Relaxed surfaces of Mg2CdAs2 (I41/acd)

Miller indices refer to the conventional cell with roughly a = 12.5 Å, c = 24.9 Å. A slab's termination, or an adsorbate's site, needn't be the most stable one. Unless it was free, the lattice is the bulk crystal's, which may come from another functional.

A (112) slab (64 As, 32 Cd and 64 Mg atoms), relaxed in r2SCAN:
160
Lattice="15.2527 0 0 0 17.7086 0 0 0 27.3546" pbc="T T F"
Mg 3.745 2.199 7.65
Mg 11.371 15.51 7.65
Cd 11.571 6.678 7.706
Cd 3.944 11.03 7.706
Mg 0.232 0.133 7.828
Mg 7.858 17.576 7.828
Mg 11.528 1.933 7.869
As 8.949 2.224 7.905
Mg 15.048 4.405 7.866
Mg 7.422 13.304 7.866
As 1.322 15.485 7.905
Mg 3.902 15.775 7.869
As 5.296 0.192 7.982
As 12.922 17.516 7.982
As 5.086 4.387 8.086
Mg 6.394 6.587 8.068
Mg 14.02 11.122 8.068
As 12.713 13.321 8.086
As 1.28 2.371 8.198
As 12.531 4.298 8.232
As 1.16 6.594 8.176
As 8.94 6.752 8.235
As 1.314 10.957 8.235
As 8.786 11.114 8.176
As 4.904 13.411 8.232
As 8.907 15.337 8.198
As 4.885 8.645 8.334
As 12.511 9.064 8.334
Mg 6.537 2.461 8.981
Mg 9.878 4.456 9.036
Mg 2.252 13.252 9.036
Mg 14.163 15.248 8.981
Cd 2.668 4.717 9.129
Mg 2.384 8.67 9.063
Mg 10.011 9.038 9.063
Cd 10.295 12.992 9.129
Cd 14.202 7.315 9.229
Cd 6.576 10.393 9.229
Cd 9.134 1.746 10.499
Cd 1.508 15.962 10.499
Cd 12.644 0.042 10.639
Cd 5.018 17.667 10.639
Mg 1.176 2.218 10.86
Mg 12.819 4.323 10.901
Cd 5.033 4.605 10.868
Cd 8.671 6.944 10.904
Cd 1.045 10.765 10.904
Cd 12.66 13.104 10.868
Mg 5.193 13.385 10.901
Mg 8.802 15.491 10.86
Mg 5.05 8.633 11.114
Mg 12.676 9.075 11.114
Mg 1.169 6.476 11.271
Mg 8.795 11.232 11.271
As 6.472 2.189 11.682
As 10.169 4.191 11.719
As 2.543 13.518 11.719
As 14.098 15.52 11.682
As 13.807 6.621 11.824
As 2.534 8.725 11.831
As 10.161 8.983 11.831
As 6.181 11.088 11.824
As 13.932 2.085 11.897
As 2.493 4.271 11.915
As 10.119 13.438 11.915
As 6.306 15.623 11.897
As 2.542 0.126 11.991
As 6.356 6.53 11.994
As 13.983 11.178 11.994
As 10.168 17.583 11.991
Mg 3.981 2.217 12.797
Mg 7.719 4.304 12.803
Cd 11.211 6.456 12.791
Cd 3.585 11.252 12.791
Mg 0.093 13.404 12.803
Mg 11.608 15.491 12.797
Mg 7.638 0.134 12.929
Mg 11.323 2.073 12.944
Mg 3.697 15.636 12.944
Mg 0.011 17.575 12.929
Mg 14.042 6.782 14.411
Mg 2.475 8.721 14.426
Mg 10.101 8.988 14.426
Mg 6.416 10.927 14.411
Cd 14.155 2.398 14.564
Mg 2.393 4.55 14.552
Mg 6.131 6.637 14.558
Mg 13.758 11.072 14.558
Mg 10.02 13.159 14.552
Cd 6.528 15.311 14.564
As 3.756 2.324 15.361
As 7.62 4.583 15.44
As 7.571 8.728 15.364
As 15.197 8.98 15.364
As 15.246 13.125 15.44
As 11.383 15.385 15.361
As 7.578 0.129 15.524
As 11.558 2.233 15.531
As 11.433 6.769 15.457
As 3.807 10.94 15.457
As 3.932 15.475 15.531
As 15.205 17.58 15.524
As 15.196 4.663 15.636
As 7.57 13.045 15.636
As 3.641 6.665 15.672
As 11.267 11.043 15.672
Mg 8.944 2.378 16.084
Mg 1.318 15.331 16.084
Mg 5.063 0.221 16.24
Mg 12.689 17.488 16.24
Cd 1.442 1.91 16.451
Cd 5.079 4.25 16.486
Mg 12.546 4.531 16.454
Mg 8.937 6.637 16.495
Mg 1.311 11.072 16.495
Mg 4.92 13.178 16.454
Cd 12.706 13.459 16.486
Cd 9.068 15.798 16.451
Cd 12.721 8.813 16.715
Cd 5.095 8.896 16.715
Cd 0.979 7.108 16.856
Cd 8.605 10.601 16.856
Cd 11.163 1.539 18.126
Cd 3.537 16.169 18.126
Cd 7.444 4.137 18.226
Cd 15.071 13.571 18.226
Mg 7.728 0.184 18.292
Mg 0.235 4.398 18.319
Mg 7.861 13.311 18.319
Mg 0.102 17.524 18.292
Mg 3.576 6.393 18.373
Mg 11.202 11.315 18.373
As 5.228 0.209 19.021
As 12.854 17.499 19.021
As 1.172 2.102 19.119
As 12.835 4.556 19.122
As 5.208 13.152 19.122
As 8.799 15.606 19.119
As 8.953 2.26 19.178
As 8.832 6.483 19.157
As 1.206 11.226 19.157
As 1.327 15.448 19.178
Mg 3.719 2.268 19.287
As 5.026 4.467 19.269
As 12.653 13.242 19.269
Mg 11.346 15.441 19.287
As 1.164 6.631 19.45
As 4.817 8.662 19.373
As 12.443 9.047 19.373
As 8.79 11.078 19.45
Mg 10.317 4.45 19.489
Mg 13.837 6.921 19.486
Mg 9.881 8.722 19.526
Mg 2.254 8.987 19.526
Mg 6.211 10.788 19.486
Mg 2.691 13.259 19.489
Cd 13.795 2.176 19.648
Cd 6.168 15.533 19.648
Mg 6.368 6.655 19.705
Mg 13.994 11.053 19.705

A (112) slab (64 As, 32 Cd and 64 Mg atoms), relaxed in r2SCAN:
160
Lattice="15.2527 0 0 0 17.7086 0 0 0 27.3878" pbc="T T F"
Cd 4.928 0.166 7.462
Cd 12.554 17.542 7.462
Mg 12.86 4.401 7.667
Cd 8.981 6.85 7.703
Cd 1.355 10.858 7.703
Mg 5.234 13.307 7.667
Mg 1.12 2.244 7.78
Mg 8.747 15.465 7.78
As 10.256 4.373 7.932
Cd 4.859 4.524 7.857
Mg 5.27 8.748 7.935
Mg 12.897 8.96 7.935
Cd 12.485 13.185 7.857
As 2.63 13.335 7.932
As 13.828 2.042 8.105
As 6.471 6.5 8.132
As 14.097 11.209 8.132
As 6.201 15.666 8.105
Mg 1.267 6.625 8.178
As 13.949 6.646 8.236
As 2.726 8.745 8.219
As 10.353 8.964 8.219
As 6.323 11.063 8.236
Mg 8.893 11.084 8.178
As 2.438 0.123 8.338
As 10.064 17.586 8.338
As 6.177 2.253 8.384
As 13.803 15.456 8.384
As 2.38 4.321 8.472
As 10.007 13.388 8.472
Mg 7.836 4.207 9.063
Mg 0.209 13.501 9.063
Mg 11.015 2.164 9.22
Mg 3.389 15.544 9.22
Mg 7.672 0.37 9.34
Mg 0.046 17.339 9.34
Cd 11.354 6.303 9.41
Cd 3.728 11.405 9.41
Mg 3.785 2.081 9.573
Mg 11.411 15.628 9.573
Cd 13.992 2.364 10.77
Mg 6.326 6.662 10.763
Mg 13.953 11.047 10.763
Cd 6.366 15.345 10.77
Mg 14.162 6.738 10.891
Mg 2.537 8.697 10.858
Mg 10.164 9.011 10.858
Mg 6.536 10.971 10.891
Mg 2.34 4.619 11.095
Mg 9.966 13.09 11.095
As 7.65 8.72 11.73
As 0.023 8.988 11.73
As 11.462 2.205 11.841
As 7.734 4.528 11.753
As 0.108 13.18 11.753
As 3.835 15.504 11.841
As 7.459 0.104 11.948
As 3.863 6.628 11.887
As 11.489 11.081 11.887
As 15.085 17.604 11.948
As 15.119 4.484 11.964
As 11.492 6.744 11.957
As 3.866 10.964 11.957
As 7.492 13.224 11.964
As 3.663 2.333 12.15
As 11.289 15.376 12.15
Mg 8.891 2.295 12.485
Mg 1.265 15.413 12.485
Mg 4.941 0.097 12.645
Mg 12.567 17.611 12.645
Cd 5.238 4.359 12.655
Cd 12.865 13.349 12.655
Cd 1.132 2.046 12.756
Mg 12.527 4.472 12.78
Mg 9.015 6.552 12.825
Mg 1.388 11.157 12.825
Mg 4.901 13.236 12.78
Cd 8.758 15.663 12.756
Cd 5.01 8.856 12.993
Cd 12.637 8.852 12.993
Cd 7.589 8.856 14.395
Cd 15.215 8.852 14.395
Cd 11.467 2.046 14.632
Mg 0.072 4.472 14.608
Mg 3.584 6.552 14.563
Mg 11.211 11.157 14.563
Mg 7.698 13.236 14.608
Cd 3.841 15.663 14.632
Mg 7.659 0.097 14.743
Cd 7.361 4.359 14.733
Cd 14.987 13.349 14.733
Mg 0.032 17.611 14.743
Mg 3.708 2.295 14.903
Mg 11.334 15.413 14.903
As 8.937 2.333 15.238
As 1.31 15.376 15.238
As 5.14 0.104 15.439
As 12.733 4.484 15.424
As 1.107 6.744 15.431
As 8.734 10.964 15.431
As 5.107 13.224 15.424
As 12.767 17.604 15.439
As 1.137 2.205 15.547
As 8.736 6.628 15.5
As 1.11 11.081 15.5
As 8.764 15.504 15.547
As 4.865 4.528 15.635
As 12.492 13.18 15.635
As 4.949 8.72 15.658
As 12.576 8.988 15.658
Mg 10.259 4.619 16.292
Mg 2.633 13.09 16.292
Mg 13.69 6.738 16.497
Mg 10.062 8.697 16.529
Mg 2.435 9.011 16.529
Mg 6.064 10.971 16.497
Cd 13.859 2.364 16.618
Mg 6.273 6.662 16.625
Mg 13.899 11.047 16.625
Cd 6.233 15.345 16.618
Mg 8.814 2.081 17.815
Mg 1.188 15.628 17.815
Mg 4.927 0.37 18.048
Cd 1.245 6.303 17.978
Cd 8.871 11.405 17.978
Mg 12.553 17.339 18.048
Mg 1.584 2.164 18.168
Mg 9.21 15.544 18.168
Mg 4.763 4.207 18.325
Mg 12.39 13.501 18.325
As 10.219 4.321 18.916
As 2.593 13.388 18.916
As 10.161 0.123 19.05
As 6.422 2.253 19.004
As 14.049 15.456 19.004
As 2.535 17.586 19.05
Mg 11.332 6.625 19.21
As 13.903 6.646 19.152
As 9.873 8.745 19.169
As 2.246 8.964 19.169
Mg 3.706 11.084 19.21
As 6.276 11.063 19.152
As 14.024 2.042 19.283
As 6.128 6.5 19.256
As 13.755 11.209 19.256
As 6.398 15.666 19.283
As 2.343 4.373 19.456
Cd 7.74 4.524 19.53
Mg 7.329 8.748 19.453
Mg 14.955 8.96 19.453
Cd 0.114 13.185 19.53
As 9.969 13.335 19.456
Mg 11.479 2.244 19.608
Mg 3.852 15.465 19.608
Mg 14.991 4.401 19.721
Cd 3.618 6.85 19.685
Cd 11.244 10.858 19.685
Mg 7.365 13.307 19.721
Cd 7.671 0.166 19.926
Cd 0.045 17.542 19.926

A (110) slab (64 As, 32 Cd and 64 Mg atoms), relaxed in r2SCAN:
160
Lattice="15.2527 0 0 -4.9727 14.4193 0 0 0 32.5281" pbc="T T F"
As 7.721 5.549 7.263
As 10.185 8.871 7.263
As 5.047 1.84 7.399
As -2.393 12.579 7.399
Mg 5.469 4.359 7.531
Mg -2.815 10.06 7.531
Cd 2.605 0.897 7.591
Mg 10.192 6.327 7.597
Mg 7.715 8.092 7.597
Cd 0.048 13.522 7.591
As 3.809 5.595 9.222
As -1.155 8.824 9.222
Mg 6.508 0.974 9.513
Cd 8.693 4.424 9.49
Cd 9.214 9.995 9.49
Mg -3.854 13.446 9.513
As 1.198 1.751 9.607
As 11.47 5.378 9.6
As 6.436 9.041 9.6
As 1.456 12.669 9.607
As 8.985 1.843 9.691
Mg 3.649 2.896 9.677
Mg -1.367 6.253 9.732
Mg 4.02 8.166 9.732
Mg -0.995 11.523 9.677
As 8.921 12.576 9.691
Cd 6.309 6.119 9.917
Cd 11.597 8.3 9.917
Mg 11.354 2.868 10.111
Mg 6.552 11.551 10.111
Mg -0.051 2.867 11.576
Mg 2.705 6.066 11.637
Mg -0.051 8.353 11.637
Mg 2.705 11.552 11.576
As 5.133 2.001 11.684
As 0.165 5.494 11.657
As 2.489 8.925 11.657
As -2.479 12.418 11.684
Cd 2.468 0.686 11.751
Cd 10.012 0.683 11.818
Cd 0.186 13.733 11.751
Cd 7.895 13.736 11.818
Mg 10.307 6.194 11.944
Mg 7.6 8.225 11.944
As 12.769 1.93 12.017
Mg 7.632 2.819 12.038
As 7.779 5.492 12.029
As 10.127 8.927 12.029
Mg 10.275 11.601 12.038
As 5.137 12.49 12.017
Cd -1.154 6.25 13.844
Cd 3.807 8.17 13.844
As 1.38 1.847 13.884
Mg 4.052 2.779 13.909
Mg -1.398 11.64 13.909
As 1.274 12.572 13.884
Mg 11.385 2.867 14.034
As 3.783 5.424 14.015
As -1.129 8.995 14.015
Mg 6.522 11.553 14.034
As 8.95 1.773 14.104
As 11.591 5.501 14.133
As 6.316 8.919 14.133
As 8.957 12.647 14.104
Mg 14.202 0.897 14.17
Mg 6.336 6.055 14.17
Mg 11.57 8.364 14.17
Mg 3.704 13.522 14.17
Cd 1.224 4.422 14.274
Cd 1.43 9.998 14.274
As 5.046 1.675 16.135
Mg 7.463 2.679 16.062
Mg 10.444 11.74 16.062
As -2.392 12.745 16.135
Mg 2.384 0.946 16.162
As 12.835 1.896 16.161
Cd 10.065 6.184 16.155
Cd 7.842 8.235 16.155
As 5.071 12.523 16.161
Mg 0.269 13.473 16.162
Cd 10.328 1.025 16.373
As 7.557 5.313 16.367
As 0.094 5.535 16.393
Mg 2.756 6.263 16.366
Mg -0.102 8.156 16.366
As 2.559 8.884 16.393
As 10.349 9.106 16.367
Cd 7.578 13.394 16.373
Mg 12.93 4.53 16.466
Mg 4.976 9.889 16.466
Cd 3.916 2.788 18.254
Cd -1.262 11.631 18.254
Mg 14.056 1.155 18.358
As 8.802 1.709 18.395
As 11.443 5.437 18.424
Mg 6.19 6.313 18.358
Mg 11.716 8.107 18.358
As 6.463 8.982 18.424
As 9.104 12.71 18.395
Mg 3.85 13.265 18.358
As 1.357 1.785 18.513
Mg 9.008 4.343 18.494
Mg 8.898 10.076 18.494
As 1.296 12.634 18.513
Mg 1.088 4.43 18.619
As 3.76 5.363 18.644
As -1.106 9.057 18.644
Mg 1.565 9.989 18.619
Cd 6.294 0.96 18.684
Cd -3.64 13.459 18.684
As 12.613 1.717 20.499
Mg 12.761 4.391 20.49
As 7.624 5.28 20.511
As 10.283 9.139 20.511
Mg 5.145 10.028 20.49
As 5.293 12.702 20.499
Mg 10.086 1.015 20.584
Mg 7.82 13.404 20.584
Cd 10.381 6.527 20.71
Cd 7.525 7.893 20.71
As 0.007 5.209 20.845
Cd 2.672 6.523 20.777
Cd -0.018 7.896 20.777
As 2.647 9.211 20.845
Mg 2.435 1.144 20.891
As 4.975 1.715 20.871
As -2.322 12.704 20.871
Mg 0.219 13.276 20.891
Mg 5.192 4.343 20.952
Mg -2.538 10.077 20.952
Mg 9.038 4.341 22.417
Mg 8.868 10.078 22.417
Cd 14.083 1.09 22.611
Cd 3.823 13.329 22.611
Mg 6.507 0.956 22.796
As 11.407 5.367 22.837
As 6.499 9.053 22.837
Mg -3.853 13.463 22.796
As 8.922 1.832 22.928
Mg 1.491 4.314 22.851
As 3.942 5.459 22.922
As -1.288 8.96 22.922
Mg 1.163 10.106 22.851
As 8.984 12.588 22.928
Cd 11.7 2.785 23.038
Mg -1.368 6.236 23.015
Mg 4.022 8.183 23.015
Cd 6.207 11.634 23.038
As 1.331 1.615 23.306
As 1.322 12.805 23.306
Mg 10.201 0.883 24.931
Cd 2.535 6.313 24.937
Cd 0.119 8.107 24.937
Mg 7.705 13.537 24.931
Mg -0.329 2.85 24.997
Mg 2.983 11.569 24.997
As 0.093 5.37 25.129
As 2.561 9.05 25.129
As 12.671 1.661 25.265
As 5.235 12.758 25.265
